Relaxed structures: P-3m1 BaMg2P2(0001) on R-3m NiBr2(0001)

3 cells of BaMg2P2(0001) on 4 of NiBr2(0001), with [01-10] along [11-20]; the film is strained by −3.3% and −3.3% in the plane and +1.8% along its normal. The learned potential PET-MAD placed the film on the substrate, for up to three pairs of terminations. DFT then relaxed up to 6 Å on each side of the interface, with the rest of the substrate held and the rest of the film rigid, and the same atoms of each slab alone.

The interface (9 Ba, 24 Br, 18 Mg, 12 Ni and 18 P atoms), relaxed in r2SCAN+rVV10:
81
Lattice="7.2858 0 0 -3.6429 6.3097 0 0 0 53.76" pbc="T T F"
Br 0 0 7.308
Br 3.643 0 7.308
Br -1.821 3.155 7.308
Br 1.821 3.155 7.308
Ni 1.821 1.052 8.727
Ni 5.464 1.052 8.727
Ni 0 4.206 8.727
Ni 3.643 4.206 8.727
Br 0 2.103 10.146
Br 3.643 2.103 10.146
Br -1.821 5.258 10.146
Br 1.821 5.258 10.146
Br 1.821 1.052 13.379
Br 5.464 1.052 13.379
Br 0 4.206 13.379
Br 3.643 4.206 13.379
Ni 0 2.103 14.798
Ni 3.643 2.103 14.798
Ni -1.821 5.258 14.798
Ni 1.821 5.258 14.798
Br 0 0 16.217
Br 3.643 0 16.217
Br -1.821 3.155 16.217
Br 1.821 3.155 16.217
Br 0.01 2.105 19.484
Br 3.651 2.112 19.471
Br 1.806 5.242 19.477
Br -1.819 5.265 19.485
Ni 3.643 0.01 20.877
Ni -1.821 3.158 20.877
Ni 1.833 3.151 20.891
Ni 3.635 6.302 20.866
Br 5.472 1.028 22.304
Br 1.849 1.084 22.346
Br 3.645 4.214 22.337
Br -0.025 4.194 22.36
Mg 2.959 1.711 25.289
Mg -0.652 3.83 25.259
Mg 2.975 5.919 25.31
P 5.4 1.725 26.014
P 1.762 3.815 26.032
P -1.884 5.912 26.029
Ba 0.543 1.717 28.164
Ba 4.193 3.815 28.17
Ba 0.544 5.922 28.162
P 2.975 1.716 30.344
P -0.668 3.819 30.344
P 2.975 5.922 30.344
Mg 5.403 1.715 31.125
Mg 1.76 3.818 31.125
Mg -1.883 5.921 31.125
Mg 2.972 1.715 32.989
Mg -0.671 3.818 32.989
Mg 2.972 5.921 32.989
P 5.402 1.715 33.77
P 1.759 3.818 33.77
P -1.884 5.922 33.77
Ba 0.545 1.716 35.915
Ba 4.188 3.819 35.915
Ba 0.545 5.922 35.915
P 2.975 1.716 38.06
P -0.668 3.819 38.06
P 2.975 5.922 38.06
Mg 5.403 1.715 38.841
Mg 1.76 3.818 38.841
Mg -1.883 5.921 38.841
Mg 2.972 1.715 40.705
Mg -0.671 3.818 40.705
Mg 2.972 5.921 40.705
P 5.402 1.715 41.487
P 1.759 3.818 41.487
P -1.884 5.922 41.487
Ba 0.546 1.717 43.616
Ba 4.189 3.821 43.616
Ba 0.546 5.924 43.616
P 2.97 1.712 45.827
P -0.673 3.815 45.827
P 2.97 5.919 45.827
Mg 5.397 1.712 46.448
Mg 1.754 3.816 46.448
Mg -1.889 5.919 46.448

The strained slab of P-3m1 BaMg2P2(0001) alone (9 Ba, 18 Mg and 18 P atoms), relaxed in r2SCAN+rVV10:
45
Lattice="7.2858 0 0 -3.6429 6.3097 0 0 0 34.56" pbc="T T F"
Mg 2.974 1.719 6.744
Mg -0.67 3.822 6.744
Mg 2.973 5.925 6.744
P 5.403 1.718 7.366
P 1.758 3.822 7.366
P -1.884 5.925 7.367
Ba 0.545 1.719 9.561
Ba 4.188 3.822 9.561
Ba 0.545 5.925 9.563
P 2.974 1.72 11.708
P -0.668 3.823 11.708
P 2.974 5.926 11.708
Mg 5.402 1.719 12.489
Mg 1.759 3.822 12.489
Mg -1.884 5.925 12.489
Mg 2.971 1.719 14.353
Mg -0.671 3.822 14.353
Mg 2.971 5.925 14.353
P 5.401 1.719 15.134
P 1.758 3.822 15.134
P -1.885 5.926 15.134
Ba 0.545 1.72 17.279
Ba 4.188 3.823 17.279
Ba 0.545 5.926 17.279
P 2.974 1.72 19.424
P -0.668 3.823 19.424
P 2.974 5.926 19.424
Mg 5.402 1.719 20.205
Mg 1.759 3.822 20.205
Mg -1.884 5.925 20.205
Mg 2.971 1.719 22.069
Mg -0.671 3.822 22.069
Mg 2.971 5.925 22.069
P 5.401 1.719 22.851
P 1.758 3.822 22.851
P -1.885 5.926 22.851
Ba 0.546 1.721 24.98
Ba 4.189 3.824 24.98
Ba 0.546 5.928 24.98
P 2.97 1.716 27.191
P -0.673 3.819 27.191
P 2.97 5.923 27.191
Mg 5.396 1.716 27.812
Mg 1.753 3.819 27.812
Mg -1.89 5.923 27.812
